Relaxed structures: Pd3NiSb8

One point defect at a time was put into Pd3NiSb8: Sb-on-Pd antisite; Sb interstitial; C interstitial. The perfect cell has 24 atoms. Its lattice was held, and the atoms relaxed.

A neutral Sb-on-Pd antisite in Pd3NiSb8 (R-3), 24-atom cell, relaxed in r2SCAN:
24
Lattice="-4.5643 7.9057 0 4.5643 7.9057 0 -4.5643 2.6352 -7.4777" pbc="T T T"
Sb -4.57 7.899 -7.009
Sb -1.158 12.424 -6.31
Sb -1.125 8.63 -6.119
Sb -6.919 10.548 -6.098
Sb -2.029 5.315 -5.189
Sb -3.447 11.266 -5.095
Sb -3.428 15.081 -5.093
Sb -4.565 8.112 -4.221
Pd -2.282 1.318 -3.739
Sb -4.564 5.27 -3.739
Ni 0 5.27 -3.739
Pd -2.282 9.223 -3.739
Sb 0.001 10.335 -3.257
Sb -1.136 3.366 -2.384
Sb -1.117 7.181 -2.383
Sb -2.536 13.131 -2.288
Sb 2.355 7.898 -1.38
Sb -3.439 9.817 -1.359
Sb -3.406 6.023 -1.167
Sb 0.006 10.548 -0.469
Ni 0 0 0
Pd -2.282 3.953 0
Pd 2.282 3.953 0
Pd 0 7.906 0

A neutral Sb-on-Pd antisite in Pd3NiSb8 (R-3), 24-atom cell, relaxed in PBEsol:
24
Lattice="-4.5222 7.8326 0 4.5222 7.8326 0 -4.5222 2.6109 -7.4101" pbc="T T T"
Sb -4.529 7.826 -6.967
Sb -1.138 12.311 -6.261
Sb -1.129 8.562 -6.07
Sb -6.857 10.434 -6.048
Sb -2.004 5.281 -5.141
Sb -3.436 11.155 -5.043
Sb -3.386 14.933 -5.042
Sb -4.522 8.04 -4.175
Pd -2.261 1.305 -3.705
Sb -4.522 5.222 -3.705
Ni 0 5.222 -3.705
Pd -2.261 9.138 -3.705
Sb 0 10.236 -3.235
Sb -1.136 3.344 -2.369
Sb -1.087 7.121 -2.367
Sb -2.518 12.995 -2.269
Sb 2.335 7.843 -1.362
Sb -3.393 9.714 -1.34
Sb -3.384 5.965 -1.149
Sb 0.007 10.45 -0.443
Ni 0 0 0
Pd -2.261 3.916 0
Pd 2.261 3.916 0
Pd 0 7.833 0

A neutral Sb interstitial in Pd3NiSb8 (R-3), 24-atom cell, relaxed in r2SCAN:
25
Lattice="-4.5643 7.9057 0 4.5643 7.9057 0 -4.5643 2.6352 -7.4777" pbc="T T T"
Ni -4.571 2.702 -7.462
Pd -6.818 6.642 -7.469
Pd -2.264 6.653 -7.447
Pd -4.52 10.595 -7.423
Sb -4.537 7.969 -6.988
Sb -6.974 10.525 -6.199
Sb -1.121 8.688 -6.098
Sb -1.035 12.561 -6.113
Sb -3.256 15.446 -5.285
Sb -2.452 5.462 -5.179
Sb -3.202 11.007 -5.226
Ni -5.477 11.536 -4.567
Sb -4.523 7.961 -4.135
Pd -2.229 1.381 -3.687
Pd -4.568 5.325 -3.731
Pd -2.201 9.241 -3.681
Sb 0.163 5.58 -3.643
Sb 0.038 10.595 -3.242
Sb -1.173 3.179 -2.172
Sb -2.051 13.217 -2.178
Sb -1.234 7.457 -2.126
Sb -3.49 5.991 -1.345
Sb 2.372 8 -1.32
Sb -3.364 9.871 -1.306
Sb 0.024 10.596 -0.403

A neutral Sb interstitial in Pd3NiSb8 (R-3), 24-atom cell, relaxed in PBEsol:
25
Lattice="-4.5222 7.8326 0 4.5222 7.8326 0 -4.5222 2.6109 -7.4101" pbc="T T T"
Pd -2.245 6.587 -7.375
Pd -4.497 10.515 -7.3
Sb -4.494 7.901 -6.929
Sb -6.96 10.373 -6.161
Sb -0.964 12.487 -6.094
Sb -1.118 8.604 -6.046
Sb -3.115 10.946 -5.164
Sb -3.208 15.275 -5.23
Sb -2.417 5.431 -5.114
Ni -5.425 11.378 -4.602
Sb -4.481 7.907 -4.076
Pd -4.526 5.289 -3.697
Pd -2.222 1.365 -3.647
Sb 0.141 5.498 -3.601
Pd -2.173 9.157 -3.645
Sb 0.041 10.508 -3.23
Sb -1.151 3.157 -2.173
Sb -2.033 13.078 -2.157
Sb -1.212 7.402 -2.081
Sb -3.485 5.936 -1.328
Sb 2.314 7.938 -1.292
Sb -3.311 9.762 -1.286
Sb 0.022 10.502 -0.384
Ni -0.035 0.063 0
Pd -2.232 3.979 -0.011

A neutral C interstitial in Pd3NiSb8 (R-3), 24-atom cell, relaxed in r2SCAN:
25
Lattice="-4.5643 7.9057 0 4.5643 7.9057 0 -4.5643 2.6352 -7.4777" pbc="T T T"
Ni -9.009 10.462 -7.431
Pd -4.472 10.49 -7.425
Pd -2.221 14.415 -7.405
Pd -6.808 14.456 -7.439
Sb -4.501 7.856 -6.98
Sb -1.086 8.592 -6.097
Sb -6.83 10.522 -6.091
Sb -1.035 12.394 -6.066
Sb -3.271 15.313 -5.172
Sb -2.248 5.263 -5.063
Sb -3.375 11.088 -5.077
Sb -4.503 7.888 -4.147
Pd -4.533 5.255 -3.704
Pd -6.756 9.247 -3.681
Pd -2.186 9.163 -3.714
Ni -4.723 12.712 -3.73
C 0.657 6.39 -3.44
Sb 0.074 10.538 -3.229
Sb -2.286 13.197 -2.381
Sb -0.967 7.306 -2.306
Sb -1.118 3.161 -2.199
Sb -3.353 5.905 -1.352
Sb -3.344 9.742 -1.301
Sb 2.473 7.919 -1.244
Sb 0.04 10.498 -0.399

A neutral C interstitial in Pd3NiSb8 (R-3), 24-atom cell, relaxed in PBEsol:
25
Lattice="-4.5222 7.8326 0 4.5222 7.8326 0 -4.5222 2.6109 -7.4101" pbc="T T T"
Ni -8.955 10.323 -7.389
Pd -6.747 14.27 -7.362
Pd -4.491 10.376 -7.311
Sb -4.477 7.753 -6.957
Sb -1.138 8.51 -6.053
Sb -0.98 12.257 -6.06
Sb -6.803 10.374 -6.012
Sb -3.343 14.958 -5.163
Sb -2.132 5.222 -4.982
Sb -3.365 11.071 -5.009
Sb -4.475 7.785 -4.128
Pd -4.462 5.179 -3.692
Pd -6.736 9.096 -3.675
Pd -2.214 9.082 -3.682
Ni -4.447 12.968 -3.665
Sb 0.044 10.407 -3.265
C 0.957 6.752 -3.021
Sb -1.078 3.262 -2.348
Sb -2.214 12.856 -2.347
Sb -1.045 7.216 -2.246
Sb -3.401 5.789 -1.315
Sb 2.332 7.825 -1.282
Sb -3.365 9.634 -1.299
Sb 0.04 10.351 -0.432
Pd -2.186 3.793 0
